Relaxed point defects in BiAlO3 (Pcca)

Each is one defect in a periodic cell, named by the atoms that it adds and removes. Nearby atoms may have rearranged, and its site needn't be the most stable one. Unless it was free, the lattice is the bulk crystal's, which may come from another functional.

O in place of one Al atom (Al15Bi16O49, charge +1, atomic moments summing to 1.8 μB), loosely relaxed in r2SCAN:
80
Lattice="10.6711 0 0 5.3355 0 -9.9039 5.3355 10.1028 0" pbc="T T T"
O 10.404 3.587 -9.794
O 15.539 3.816 -9.378
O 10.13 8.817 -9.351
O 15.4 8.842 -9.372
O 8.621 1.18 -9.266
O 8.746 6.097 -9.322
O 13.894 1.089 -9.175
O 13.914 6.169 -9.226
Al 14.222 2.774 -8.782
Bi 11.959 5.083 -8.836
Bi 12.023 10.096 -8.818
Bi 17.514 4.973 -8.737
Bi 17.296 9.982 -8.741
Al 9.556 2.544 -8.608
Al 9.296 7.54 -8.443
Al 14.585 7.604 -8.413
O 8.552 3.652 -7.62
O 10.826 1.972 -7.53
O 18.596 8.104 -7.465
O 13.206 8.231 -7.459
O 15.646 2.03 -7.403
O 13.263 3.413 -7.411
O 10.584 6.955 -7.338
O 15.879 7.053 -7.326
O 5.988 2.828 -6.883
Al 12.04 2.578 -6.404
Al 11.942 7.611 -6.358
Al 17.295 7.567 -6.372
Bi 4.046 0.01 -6.003
Bi 9.298 0.055 -6.011
Bi 9.355 4.987 -6.015
Bi 14.607 5.194 -6.04
O 5.634 3.464 -5.757
O 7.343 6.094 -5.611
O 7.517 1.1 -5.528
O 12.785 1.236 -5.532
O 11.205 3.851 -5.472
O 12.737 6.234 -5.543
O 11.198 8.882 -5.403
O 16.633 8.871 -5.405
O 13.914 3.906 -4.407
O 8.579 8.918 -4.417
O 13.921 8.854 -4.448
O 4.758 1.18 -4.347
O 10.086 1.213 -4.297
O 8.571 3.895 -4.35
O 10.101 6.242 -4.33
O 15.471 6.236 -4.296
Bi 12.01 0.047 -3.862
Bi 6.758 0.107 -3.888
Bi 12.016 5.051 -3.815
Bi 6.785 5.213 -3.714
Al 4.017 2.559 -3.523
Al 9.337 7.619 -3.52
Al 14.66 7.602 -3.48
Al 9.304 2.553 -3.419
O 7.846 6.997 -2.666
O 2.676 2.029 -2.481
O 5.368 3.195 -2.508
O 13.267 6.993 -2.534
O 7.959 2.045 -2.379
O 10.661 3.221 -2.408
O 15.912 8.252 -2.387
O 10.539 8.135 -2.333
Al 6.608 7.602 -1.469
Al 12.004 2.519 -1.425
Al 11.976 7.561 -1.44
Al 6.575 2.565 -1.295
Bi 4.008 4.962 -1.211
Bi 9.36 10.079 -1.089
Bi 9.48 5.07 -1.022
Bi 14.619 10.059 -1.029
O 6.042 6.048 -0.821
O 5.938 1.054 -0.586
O 11.267 1.118 -0.631
O 11.347 6.143 -0.571
O 12.848 3.759 -0.457
O 7.445 8.817 -0.499
O 12.785 8.781 -0.455
O 7.679 3.573 -0.186

O in place of one Al atom (Al15Bi16O49, charge +3), loosely relaxed in r2SCAN:
80
Lattice="10.6711 0 0 5.3355 0 -9.9039 5.3355 10.1028 0" pbc="T T T"
O 10.367 3.639 -9.702
O 15.514 3.77 -9.407
O 8.671 6.113 -9.356
O 13.952 6.13 -9.297
O 10.153 8.747 -9.263
O 15.375 8.857 -9.321
O 8.623 1.224 -9.206
O 13.954 1.069 -9.13
Al 14.136 2.79 -8.875
Bi 11.974 5.082 -8.898
Bi 17.462 4.987 -8.767
Bi 17.304 9.977 -8.753
Bi 12.053 10.061 -8.784
Al 9.537 2.597 -8.522
Al 9.212 7.505 -8.429
Al 14.54 7.57 -8.447
O 10.764 1.927 -7.452
O 8.66 3.852 -7.503
O 13.073 8.081 -7.539
O 18.541 8.13 -7.465
O 13.235 3.389 -7.449
O 5.11 2.054 -7.287
O 15.823 7.022 -7.3
O 10.376 6.741 -7.184
O 6.078 2.775 -6.689
Al 12.005 2.601 -6.404
Al 17.265 7.561 -6.37
Al 11.863 7.541 -6.348
Bi 14.598 5.218 -6.064
Bi 9.373 0.037 -6.048
Bi 4.007 0.08 -6.01
Bi 9.378 5.058 -5.951
O 5.641 3.52 -5.689
O 7.534 1.084 -5.624
O 7.426 6.091 -5.647
O 12.792 1.301 -5.488
O 11.197 3.967 -5.541
O 12.749 6.25 -5.498
O 11.151 8.892 -5.489
O 16.645 8.906 -5.419
O 13.936 8.882 -4.459
O 10.116 1.24 -4.387
O 4.793 1.26 -4.413
O 13.92 3.943 -4.381
O 10.108 6.299 -4.385
O 15.514 6.278 -4.362
O 8.588 9 -4.399
O 8.604 3.935 -4.336
Bi 6.768 0.094 -3.953
Bi 12.009 0.084 -3.84
Bi 12.062 5.067 -3.772
Bi 6.777 5.225 -3.704
Al 9.341 2.544 -3.453
Al 4.024 2.576 -3.507
Al 14.662 7.608 -3.496
Al 9.325 7.661 -3.522
O 7.839 7.003 -2.701
O 13.256 6.962 -2.582
O 2.698 2.01 -2.463
O 7.977 1.99 -2.467
O 5.384 3.208 -2.497
O 10.691 3.175 -2.423
O 15.901 8.25 -2.379
O 10.55 8.131 -2.35
Al 6.614 7.599 -1.478
Al 11.984 7.552 -1.458
Al 6.626 2.506 -1.384
Al 12.013 2.486 -1.397
Bi 3.994 4.929 -1.185
Bi 9.493 5.056 -1.071
Bi 4.015 0.002 -1.046
Bi 14.673 10.01 -0.981
O 6.04 6.023 -0.878
O 5.968 1.052 -0.609
O 11.297 1.069 -0.616
O 11.356 6.115 -0.599
O 7.452 8.797 -0.488
O 12.793 8.754 -0.452
O 2.179 3.715 -0.404
O 7.649 3.549 -0.26

O in place of one Al atom (Al15Bi16O49, charge -1), loosely relaxed in r2SCAN:
80
Lattice="10.6711 0 0 5.3355 0 -9.9039 5.3355 10.1028 0" pbc="T T T"
O 10.417 3.486 -9.762
O 15.557 3.676 -9.421
O 15.444 8.736 -9.435
O 10.134 8.773 -9.41
O 8.645 1.042 -9.271
O 8.8 6.016 -9.254
O 13.943 6.057 -9.224
O 13.936 1.022 -9.145
Bi 12.013 5.036 -8.814
Bi 12.042 9.991 -8.85
Al 14.276 2.696 -8.675
Bi 17.509 4.774 -8.71
Bi 17.326 9.902 -8.749
Al 9.499 2.455 -8.592
Al 9.298 7.526 -8.457
Al 14.593 7.525 -8.464
O 8.411 3.503 -7.73
O 13.137 3.334 -7.465
O 18.55 8.089 -7.544
O 13.221 8.19 -7.548
O 10.71 1.859 -7.425
O 15.852 7.024 -7.328
O 10.587 7.132 -7.305
O 15.549 2.138 -7.247
O 5.928 3.024 -6.781
Al 11.96 2.552 -6.369
Al 17.256 7.584 -6.416
Al 11.966 7.703 -6.362
Bi 4.139 0.093 -6.054
Bi 9.353 5.075 -6.117
Bi 14.589 5.226 -6.037
Bi 9.309 0.15 -5.905
O 11.238 3.944 -5.556
O 7.321 6.187 -5.607
O 16.642 9.024 -5.588
O 11.493 9.23 -5.587
O 12.895 1.301 -5.518
O 5.546 3.689 -5.509
O 12.741 6.405 -5.432
O 7.906 1.51 -4.89
O 10.144 6.398 -4.458
O 4.782 1.228 -4.353
O 10.342 1.35 -4.428
O 15.447 6.354 -4.389
O 8.673 8.958 -4.442
O 13.882 4.02 -4.316
O 8.635 4.059 -4.301
O 14.003 9.049 -4.215
Bi 12.103 0.067 -3.907
Bi 6.737 5.136 -3.849
Bi 11.928 5.135 -3.845
Bi 6.741 0.223 -3.716
Al 9.094 2.455 -3.613
Al 3.966 2.592 -3.563
Al 9.314 7.608 -3.522
Al 14.622 7.604 -3.447
O 7.845 6.979 -2.701
O 2.571 1.962 -2.619
O 13.239 6.952 -2.535
O 5.266 3.141 -2.439
O 10.495 3.098 -2.409
O 7.858 2.039 -2.338
O 10.532 8.127 -2.328
O 15.886 8.175 -2.326
Al 11.923 2.471 -1.521
Al 6.622 7.512 -1.493
Al 11.941 7.491 -1.425
Al 6.495 2.565 -1.217
Bi 4.019 4.925 -1.181
Bi 9.488 4.907 -1.088
Bi 9.371 9.996 -1.114
Bi 14.661 10.038 -1.051
O 6.078 5.961 -0.826
O 11.314 1.019 -0.694
O 5.934 0.983 -0.597
O 12.824 3.678 -0.556
O 11.324 6.037 -0.642
O 7.473 8.71 -0.494
O 12.801 8.722 -0.475
O 7.673 3.536 -0.163

O in place of one Al atom (Al15Bi16O49, charge -3), loosely relaxed in r2SCAN:
80
Lattice="10.6711 0 0 5.3355 0 -9.9039 5.3355 10.1028 0" pbc="T T T"
O 13.522 1.398 -9.82
O 10.255 3.882 -9.422
O 15.447 3.977 -9.367
O 8.518 1.306 -9.324
O 8.667 6.258 -9.309
O 13.913 6.369 -9.329
O 15.379 8.991 -9.326
O 9.957 9.098 -9.312
Al 14.151 2.826 -8.919
Bi 6.538 0.225 -8.772
Bi 17.259 10.059 -8.82
Bi 17.415 4.984 -8.709
Bi 11.972 5.231 -8.73
Al 9.389 2.629 -8.506
Al 9.313 7.674 -8.444
Al 14.655 7.668 -8.39
O 15.226 1.669 -8.009
O 8.218 3.552 -7.574
O 10.671 1.933 -7.495
O 13.136 3.322 -7.512
O 10.746 7.189 -7.534
O 15.991 7.081 -7.427
O 18.654 8.137 -7.382
O 13.34 8.314 -7.372
O 4.976 2.306 -6.733
Al 11.98 2.504 -6.431
Al 17.348 7.486 -6.374
Al 12.045 7.59 -6.377
Bi 9.25 4.954 -6.065
Bi 14.668 10.01 -6.072
Bi 14.911 4.564 -5.998
Bi 4.186 0.152 -5.937
O 12.71 6.067 -5.776
O 7.461 0.802 -5.699
O 12.758 1.069 -5.707
O 7.238 5.945 -5.657
O 11.137 3.682 -5.42
O 16.612 8.675 -5.305
O 11.208 8.662 -5.242
O 5.615 3.511 -4.723
O 13.781 3.593 -4.491
O 8.556 3.748 -4.47
O 13.982 8.684 -4.498
O 8.586 8.835 -4.481
O 10.081 1.063 -4.3
O 15.421 6 -4.174
O 10.037 6.127 -4.193
O 4.801 0.991 -4.027
Bi 12.039 5.037 -4.006
Bi 12.183 10.028 -3.877
Bi 17.424 10.014 -3.924
Bi 6.722 4.934 -3.685
Al 9.462 2.545 -3.541
Al 4.361 2.649 -3.494
Al 14.832 7.511 -3.506
Al 9.499 7.664 -3.516
O 10.835 3.205 -2.589
O 16.148 8.242 -2.514
O 10.814 8.274 -2.489
O 8.145 2.042 -2.442
O 13.505 7.067 -2.386
O 2.957 2.112 -2.332
O 8.21 7.235 -2.318
O 5.566 3.245 -2.223
Al 12.12 2.595 -1.508
Al 12.09 7.602 -1.473
Al 6.763 7.67 -1.408
Bi 9.303 0.019 -1.195
Al 6.879 2.447 -1.224
Bi 3.896 0.111 -1.122
Bi 4.036 5.066 -1.105
Bi 9.433 5.283 -1.09
O 11.247 1.265 -0.688
O 6.007 6.239 -0.679
O 5.786 1.151 -0.577
O 11.313 6.284 -0.599
O 12.786 3.9 -0.51
O 12.778 8.916 -0.529
O 7.321 8.998 -0.396
O 7.635 3.798 -0.248

O in place of one Al atom (Al15Bi16O49, charge +2, atomic moments summing to 0.9 μB), loosely relaxed in r2SCAN:
80
Lattice="10.6711 0 0 5.3355 0 -9.9039 5.3355 10.1028 0" pbc="T T T"
O 10.401 3.599 -9.755
O 15.54 3.805 -9.407
O 8.703 6.108 -9.363
O 13.951 6.139 -9.296
O 10.15 8.755 -9.262
O 15.37 8.855 -9.335
O 13.921 1.072 -9.157
O 8.616 1.227 -9.213
Bi 11.995 5.063 -8.882
Al 14.234 2.763 -8.791
Bi 17.464 5.01 -8.765
Bi 12.04 10.063 -8.785
Bi 17.293 9.977 -8.745
Al 9.55 2.595 -8.548
Al 9.228 7.5 -8.425
Al 14.545 7.576 -8.434
O 10.782 1.946 -7.481
O 8.702 3.868 -7.524
O 13.073 8.075 -7.535
O 18.539 8.107 -7.486
O 15.673 2.078 -7.375
O 13.235 3.399 -7.443
O 15.834 7.035 -7.308
O 10.376 6.745 -7.168
O 6.011 2.876 -6.863
Al 12.008 2.597 -6.409
Al 17.272 7.559 -6.377
Al 11.865 7.545 -6.338
Bi 14.591 5.203 -6.058
Bi 4.02 0.07 -6.013
Bi 9.318 0.052 -6.024
Bi 9.385 5.06 -5.95
O 5.652 3.524 -5.735
O 7.434 6.079 -5.656
O 7.55 1.125 -5.538
O 12.779 1.297 -5.496
O 11.189 3.959 -5.544
O 12.741 6.254 -5.488
O 11.179 8.908 -5.488
O 16.648 8.875 -5.403
O 4.769 1.217 -4.37
O 10.119 1.237 -4.366
O 13.91 3.935 -4.375
O 10.1 6.285 -4.375
O 13.933 8.873 -4.438
O 8.583 8.962 -4.415
O 8.612 3.923 -4.345
O 15.509 6.258 -4.347
Bi 6.758 0.111 -3.921
Bi 12.012 0.064 -3.861
Bi 12.07 5.071 -3.774
Bi 6.758 5.19 -3.72
Al 4.027 2.571 -3.512
Al 9.313 7.648 -3.521
Al 14.665 7.599 -3.495
Al 9.334 2.535 -3.44
O 7.833 6.985 -2.699
O 13.26 6.956 -2.57
O 5.4 3.214 -2.514
O 2.713 2.034 -2.44
O 7.977 2.015 -2.427
O 10.688 3.176 -2.409
O 10.54 8.118 -2.351
O 15.898 8.233 -2.372
Al 6.614 7.589 -1.48
Al 11.98 7.557 -1.462
Al 12.018 2.494 -1.388
Al 6.61 2.533 -1.335
Bi 4.009 4.938 -1.194
Bi 4.008 0.011 -1.054
Bi 9.485 5.036 -1.074
Bi 14.659 10.016 -0.985
O 6.053 6.014 -0.872
O 5.954 1.047 -0.607
O 11.285 1.087 -0.599
O 11.352 6.122 -0.608
O 7.441 8.803 -0.497
O 12.786 8.762 -0.458
O 2.189 3.726 -0.395
O 7.686 3.552 -0.221

O in place of one Al atom (Al15Bi16O49, charge -2, atomic moments summing to 0.9 μB), loosely relaxed in r2SCAN:
80
Lattice="10.6711 0 0 5.3355 0 -9.9039 5.3355 10.1028 0" pbc="T T T"
O 10.395 3.474 -9.713
O 15.481 3.676 -9.491
O 15.434 8.682 -9.445
O 10.082 8.772 -9.385
O 13.804 1.006 -9.301
O 8.645 0.991 -9.226
O 13.954 6.057 -9.2
O 8.772 5.985 -9.146
Al 14.15 2.683 -8.875
Bi 12.021 5.043 -8.77
Bi 17.304 9.879 -8.767
Bi 12.033 9.98 -8.808
Al 9.505 2.41 -8.569
Bi 17.441 4.533 -8.545
Al 9.289 7.511 -8.419
Al 14.617 7.503 -8.417
O 15.51 1.926 -7.628
O 8.462 3.45 -7.647
O 6.098 2.375 -7.51
O 13.172 3.224 -7.501
O 18.563 8.133 -7.507
O 13.252 8.191 -7.512
O 10.717 1.819 -7.401
O 15.911 7.02 -7.304
O 10.597 7.142 -7.278
Al 11.973 2.552 -6.376
Al 17.281 7.627 -6.352
Al 11.981 7.715 -6.34
Bi 14.737 5.182 -6.085
Bi 4.092 0.055 -6.02
Bi 9.322 5.125 -6.018
Bi 9.289 0.187 -5.896
O 5.967 4.26 -5.752
O 11.27 3.989 -5.615
O 16.641 9.09 -5.588
O 11.488 9.257 -5.603
O 12.881 1.32 -5.471
O 12.772 6.464 -5.398
O 7.515 6.498 -5.344
O 7.891 1.556 -4.88
O 4.812 1.367 -4.48
O 15.438 6.453 -4.466
O 10.32 1.385 -4.406
O 13.991 4.02 -4.357
O 10.194 6.407 -4.393
O 8.721 9.057 -4.316
O 8.639 4.088 -4.24
O 13.993 9.111 -4.16
Bi 12.067 0.102 -3.868
Bi 6.626 5.116 -3.938
Bi 12.028 5.156 -3.885
Bi 6.695 0.291 -3.72
Al 9.068 2.479 -3.582
Al 3.93 2.588 -3.539
Al 9.291 7.606 -3.491
Al 14.602 7.618 -3.466
O 2.514 1.98 -2.627
O 13.237 6.949 -2.544
O 7.922 7.042 -2.541
O 5.215 3.096 -2.41
O 10.458 3.099 -2.377
O 7.816 2.004 -2.333
O 15.879 8.131 -2.32
O 10.549 8.17 -2.33
Al 11.877 2.467 -1.486
Al 6.616 7.493 -1.456
Al 11.93 7.477 -1.441
Al 6.443 2.544 -1.212
Bi 9.5 4.975 -1.148
Bi 9.336 9.931 -1.103
Bi 14.643 9.97 -1.091
Bi 3.962 4.928 -1.048
O 11.284 1 -0.676
O 6.019 5.999 -0.714
O 11.342 6.003 -0.698
O 5.872 0.961 -0.596
O 2.147 3.586 -0.46
O 12.783 8.698 -0.487
O 7.427 8.71 -0.446
O 7.605 3.538 -0.195

O in place of one Bi atom (Al16Bi15O49, charge -1), loosely relaxed in r2SCAN:
80
Lattice="10.6711 0 0 5.3355 0 -9.9039 5.3355 10.1028 0" pbc="T T T"
O 10.164 8.76 -9.511
O 10.064 3.823 -9.351
O 15.414 3.8 -9.418
O 15.359 8.902 -9.367
O 13.971 1.163 -9.333
O 8.566 6.179 -9.307
O 13.917 6.191 -9.251
O 8.525 1.255 -9.13
O 11.514 9.098 -9.054
Bi 17.29 10.076 -8.928
Bi 11.956 4.991 -8.797
Bi 17.266 5.034 -8.8
Al 14.634 2.542 -8.437
Al 9.302 7.524 -8.441
Al 14.666 7.582 -8.42
Al 9.274 2.592 -8.35
O 13.249 3.194 -7.486
O 16.076 6.997 -7.495
O 18.684 8.237 -7.467
O 7.958 3.285 -7.351
O 10.653 7.028 -7.421
O 10.609 2.012 -7.347
O 5.213 2.057 -7.301
O 13.48 8.155 -7.258
Al 6.642 2.537 -6.386
Al 11.989 2.543 -6.383
Al 12.024 7.619 -6.433
Al 17.368 7.607 -6.436
Bi 4.096 0.028 -6.1
Bi 14.596 10.1 -6.083
Bi 9.348 5.073 -6.005
Bi 14.647 5.085 -6.046
O 12.805 1.188 -5.592
O 7.421 6.234 -5.576
O 12.692 6.2 -5.571
O 7.412 1.202 -5.511
O 11.268 8.892 -5.458
O 16.57 8.895 -5.529
O 11.224 3.82 -5.411
O 5.881 3.859 -5.431
O 13.918 3.849 -4.452
O 8.611 8.881 -4.481
O 4.768 1.166 -4.379
O 8.533 3.84 -4.419
O 15.399 6.245 -4.379
O 13.903 8.915 -4.372
O 10.11 1.175 -4.348
O 10.026 6.206 -4.252
Bi 6.661 5.056 -3.875
Bi 17.383 10.089 -3.935
Bi 12.008 5.07 -3.835
Bi 11.996 10.074 -3.812
Al 4.09 2.571 -3.554
Al 9.403 2.576 -3.54
Al 14.676 7.6 -3.488
Al 9.385 7.668 -3.452
O 5.467 3.197 -2.581
O 10.715 3.309 -2.56
O 16.042 8.208 -2.522
O 10.793 8.254 -2.54
O 8.143 1.994 -2.396
O 2.801 2.092 -2.448
O 13.394 6.981 -2.423
O 8.089 7.244 -2.292
Al 6.689 2.512 -1.475
Al 12.01 2.578 -1.547
Al 6.574 7.516 -1.447
Al 12.023 7.582 -1.441
Bi 9.431 0.193 -1.209
O 11.335 1.06 -1.067
Bi 3.929 4.989 -1.095
Bi 9.284 5.08 -1.08
Bi 3.651 0.142 -0.843
O 5.848 1.124 -0.733
O 5.881 6.121 -0.654
O 11.215 6.221 -0.621
O 7.41 3.794 -0.492
O 12.711 3.846 -0.524
O 12.822 8.8 -0.452
O 7.117 8.668 -0.162

O in place of one Bi atom (Al16Bi15O49, charge -3), loosely relaxed in r2SCAN:
80
Lattice="10.6711 0 0 5.3355 0 -9.9039 5.3355 10.1028 0" pbc="T T T"
O 15.491 3.69 -9.458
O 15.488 8.833 -9.506
O 10.052 3.744 -9.397
O 10.272 8.621 -9.389
O 8.582 6.159 -9.288
O 14.077 1.077 -9.232
O 13.99 5.966 -9.19
Bi 17.256 10.071 -9.012
O 8.624 1.044 -8.933
Bi 11.996 4.881 -8.808
Bi 17.279 5.043 -8.815
Al 14.427 7.645 -8.694
Al 9.253 2.537 -8.361
Al 14.665 2.518 -8.416
Al 9.339 7.482 -8.364
O 10.79 9.144 -8.073
O 13.265 3.177 -7.522
O 15.99 7.034 -7.549
O 18.676 8.212 -7.488
O 7.913 3.246 -7.416
O 10.6 6.712 -7.353
O 5.219 2.039 -7.263
O 10.597 2.065 -7.316
O 13.458 8.117 -7.306
Al 11.903 7.722 -6.602
Al 17.305 7.643 -6.506
Al 6.622 2.584 -6.361
Al 11.988 2.599 -6.392
Bi 4.128 0.087 -6.226
Bi 9.26 0.025 -6.067
Bi 14.645 5.361 -6.106
Bi 9.337 5.053 -6.03
O 7.41 6.332 -5.579
O 16.605 9.003 -5.614
O 12.824 1.33 -5.535
O 5.899 3.998 -5.538
O 11.29 3.958 -5.502
O 12.698 6.402 -5.521
O 11.256 8.992 -5.541
O 7.438 1.296 -5.444
O 4.809 1.31 -4.466
O 10.147 1.284 -4.444
O 13.984 4.072 -4.439
O 10.045 6.268 -4.386
O 15.449 6.466 -4.434
O 8.641 8.984 -4.449
O 8.547 3.907 -4.31
O 13.966 9.052 -4.249
Bi 12.107 0.083 -3.986
Bi 6.652 5.167 -3.9
Bi 12.041 5.194 -3.888
Bi 6.608 0.052 -3.803
Al 4.038 2.658 -3.625
Al 9.305 2.518 -3.519
Al 9.325 7.648 -3.527
Al 14.691 7.689 -3.4
O 2.657 2.154 -2.656
O 7.991 1.87 -2.513
O 5.368 3.222 -2.539
O 7.963 7.039 -2.549
O 13.345 6.981 -2.48
O 10.702 8.177 -2.549
O 10.569 3.154 -2.405
O 16.022 8.182 -2.288
Al 6.638 2.481 -1.524
Al 12.008 2.537 -1.545
Al 11.973 7.59 -1.471
Al 6.716 7.482 -1.336
Bi 9.324 4.936 -1.118
Bi 3.959 4.97 -1.089
Bi 9.641 0.056 -1.007
O 11.611 0.944 -0.931
Bi 8.776 10.101 -0.777
O 5.858 1.138 -0.727
O 5.966 6.031 -0.655
O 11.253 6.16 -0.675
O 12.829 8.844 -0.576
O 7.463 3.687 -0.528
O 12.755 3.783 -0.52
O 7.716 8.32 -0.151

O in place of one Bi atom (Al16Bi15O49, charge -5), loosely relaxed in r2SCAN:
80
Lattice="10.6711 0 0 5.3355 0 -9.9039 5.3355 10.1028 0" pbc="T T T"
O 10.054 3.731 -9.413
O 15.492 3.693 -9.408
O 15.463 8.887 -9.409
O 14.168 0.971 -9.231
O 8.632 6.151 -9.202
O 13.98 5.988 -9.137
O 8.571 1.079 -8.963
Bi 17.299 10.096 -9
Bi 11.99 4.846 -8.776
Bi 17.328 5.078 -8.791
Al 14.358 7.691 -8.68
Al 9.246 2.542 -8.376
Al 14.687 2.455 -8.423
Al 9.583 7.658 -8.44
O 18.697 8.218 -7.594
O 10.661 8.909 -7.638
O 13.267 3.091 -7.545
O 15.975 7.01 -7.523
O 7.934 3.237 -7.393
O 10.708 6.544 -7.43
O 5.245 2.009 -7.258
O 10.6 2.068 -7.346
O 13.423 8.199 -7.281
Al 17.336 7.684 -6.572
Al 11.809 7.833 -6.626
Al 6.62 2.597 -6.35
Al 11.98 2.589 -6.393
Bi 14.661 5.33 -6.16
Bi 9.564 10.094 -6.188
Bi 9.22 0.068 -6.101
Bi 9.33 5.122 -6.056
O 16.616 9.057 -5.712
O 5.928 4.045 -5.573
O 11.297 4.003 -5.567
O 7.422 6.412 -5.576
O 12.805 1.38 -5.482
O 12.725 6.438 -5.542
O 7.384 1.273 -5.446
O 11.249 8.905 -5.264
O 10.103 1.349 -4.483
O 15.423 6.453 -4.517
O 13.995 4.065 -4.444
O 10.04 6.309 -4.385
O 8.578 8.95 -4.387
O 4.858 1.318 -4.332
O 8.559 3.974 -4.289
O 13.99 9.1 -4.3
Bi 12.074 0.074 -4.014
Bi 12.065 5.228 -3.94
Bi 6.66 5.264 -3.887
Bi 6.624 0.084 -3.703
Al 4.039 2.677 -3.573
Al 9.289 2.562 -3.511
Al 9.27 7.631 -3.454
Al 14.685 7.703 -3.515
O 7.928 1.945 -2.568
O 2.666 2.177 -2.603
O 16.128 8.177 -2.588
O 5.339 3.308 -2.483
O 7.92 6.99 -2.465
O 13.331 7.06 -2.543
O 10.555 3.138 -2.37
O 10.619 8.173 -2.445
Al 6.621 2.525 -1.521
Al 11.996 2.517 -1.511
Al 11.969 7.601 -1.481
Al 6.494 7.546 -1.214
Bi 9.309 4.946 -1.062
Bi 15.009 10.01 -1.057
O 11.637 0.886 -0.95
Bi 3.947 5.028 -1.046
Bi 8.774 10.094 -0.783
O 5.863 1.17 -0.719
O 6.028 5.888 -0.728
O 11.308 6.167 -0.657
O 12.781 8.887 -0.612
O 7.528 3.632 -0.495
O 12.748 3.754 -0.469
O 4.929 8.184 -0.143
O 7.711 8.316 -0.132

O in place of one Bi atom (Al16Bi15O49, charge -2, atomic moments summing to 0.9 μB), loosely relaxed in r2SCAN:
80
Lattice="10.6711 0 0 5.3355 0 -9.9039 5.3355 10.1028 0" pbc="T T T"
O 15.485 3.701 -9.46
O 10.082 3.733 -9.386
O 10.137 8.744 -9.355
O 15.454 8.857 -9.444
O 14.066 1.111 -9.344
O 8.593 6.119 -9.285
O 13.975 5.997 -9.189
O 8.565 1.086 -8.986
Bi 17.286 10.059 -8.992
Bi 12.01 4.919 -8.8
Bi 17.276 5.009 -8.822
Al 14.389 7.66 -8.643
Al 9.249 2.534 -8.367
Al 14.661 2.501 -8.446
Al 9.256 7.447 -8.363
O 10.828 9.452 -8.423
O 13.234 3.135 -7.558
O 15.918 7.036 -7.482
O 18.622 8.201 -7.488
O 7.912 3.261 -7.419
O 5.199 2.031 -7.262
O 10.562 2.018 -7.296
O 10.596 6.932 -7.337
O 13.372 8.168 -7.299
Al 17.271 7.627 -6.476
Al 6.625 2.569 -6.375
Al 11.982 2.551 -6.409
Al 11.964 7.646 -6.42
Bi 9.258 0.02 -6.076
Bi 4.118 0.075 -6.131
Bi 14.698 5.283 -6.108
Bi 9.367 5.072 -6.021
O 12.832 1.266 -5.559
O 7.424 6.31 -5.586
O 16.593 8.983 -5.562
O 11.303 3.909 -5.493
O 5.909 3.971 -5.526
O 12.746 6.327 -5.489
O 11.27 8.964 -5.472
O 7.432 1.283 -5.445
O 10.141 1.25 -4.407
O 4.785 1.266 -4.439
O 8.564 3.907 -4.363
O 14.003 4.02 -4.432
O 10.095 6.264 -4.381
O 15.469 6.419 -4.441
O 8.642 8.965 -4.445
O 13.951 9.018 -4.259
Bi 12.088 0.055 -3.941
Bi 12.082 5.102 -3.854
Bi 6.67 5.158 -3.903
Bi 6.623 0.028 -3.791
Al 4.052 2.631 -3.588
Al 9.346 2.558 -3.543
Al 9.364 7.64 -3.523
Al 14.71 7.658 -3.419
O 2.662 2.147 -2.628
O 8.07 1.919 -2.465
O 5.397 3.194 -2.536
O 10.605 3.225 -2.452
O 8.001 7.028 -2.541
O 13.376 6.951 -2.477
O 10.735 8.195 -2.542
O 16.047 8.198 -2.337
Al 6.663 2.488 -1.495
Al 11.996 2.549 -1.547
Al 12.005 7.565 -1.48
Al 6.729 7.494 -1.373
Bi 9.522 0.155 -1.195
Bi 3.991 4.944 -1.094
Bi 9.334 4.977 -1.107
O 11.489 0.97 -1.004
Bi 8.813 10.094 -0.786
O 5.906 1.113 -0.735
O 11.262 6.159 -0.671
O 5.937 6.092 -0.629
O 7.445 3.739 -0.523
O 12.76 3.773 -0.508
O 12.842 8.802 -0.547
O 7.669 8.358 -0.155

O in place of one Bi atom (Al16Bi15O49, charge -4, atomic moments summing to 0.9 μB), loosely relaxed in r2SCAN:
80
Lattice="10.6711 0 0 5.3355 0 -9.9039 5.3355 10.1028 0" pbc="T T T"
O 10.047 3.736 -9.409
O 15.499 3.689 -9.395
O 15.475 8.879 -9.408
O 14.16 0.982 -9.216
O 8.625 6.17 -9.23
O 13.974 5.982 -9.123
O 8.575 1.074 -8.959
Bi 17.301 10.092 -9.002
Bi 11.981 4.86 -8.786
Bi 17.333 5.077 -8.799
Al 14.362 7.689 -8.672
Al 9.244 2.541 -8.374
Al 14.68 2.46 -8.412
Al 9.512 7.659 -8.441
O 10.607 9.019 -7.678
O 18.665 8.227 -7.585
O 13.267 3.112 -7.541
O 15.943 7.022 -7.51
O 7.919 3.235 -7.394
O 10.687 6.635 -7.434
O 10.596 2.059 -7.337
O 13.396 8.237 -7.295
O 5.207 1.991 -7.204
Al 17.316 7.671 -6.562
Al 11.821 7.822 -6.599
Al 11.993 2.573 -6.402
Al 6.622 2.592 -6.336
Bi 14.668 5.324 -6.154
Bi 4.218 0.051 -6.102
Bi 9.226 0.058 -6.128
Bi 9.338 5.107 -6.056
O 16.588 9.021 -5.67
O 12.848 1.284 -5.568
O 5.918 4.028 -5.552
O 7.419 6.383 -5.596
O 12.721 6.434 -5.554
O 11.308 3.969 -5.547
O 7.396 1.263 -5.442
O 11.247 8.912 -5.282
O 10.145 1.333 -4.478
O 13.981 4.048 -4.46
O 15.427 6.437 -4.484
O 4.833 1.304 -4.373
O 10.036 6.3 -4.387
O 8.595 8.967 -4.43
O 8.565 3.948 -4.328
O 13.982 9.095 -4.299
Bi 12.045 0.051 -3.997
Bi 12.067 5.22 -3.942
Bi 6.669 5.252 -3.886
Bi 6.684 0.052 -3.701
Al 4.036 2.679 -3.583
Al 9.312 2.558 -3.522
Al 9.288 7.641 -3.471
Al 14.684 7.699 -3.499
O 7.953 1.936 -2.573
O 2.655 2.169 -2.635
O 5.353 3.274 -2.51
O 7.905 7.054 -2.502
O 13.335 7.052 -2.531
O 10.638 8.183 -2.465
O 16.102 8.215 -2.544
O 10.56 3.157 -2.375
Al 6.634 2.511 -1.527
Al 12.001 2.521 -1.524
Al 11.969 7.596 -1.474
Al 6.522 7.559 -1.217
Bi 3.952 5.018 -1.055
O 11.635 0.889 -0.972
Bi 9.311 4.938 -1.05
Bi 15.007 10.033 -1.033
Bi 8.8 10.09 -0.776
O 5.874 1.152 -0.737
O 6.026 5.907 -0.74
O 11.293 6.162 -0.659
O 12.795 8.87 -0.599
O 7.515 3.632 -0.488
O 12.751 3.758 -0.479
O 4.986 8.243 -0.06
O 7.736 8.313 -0.132
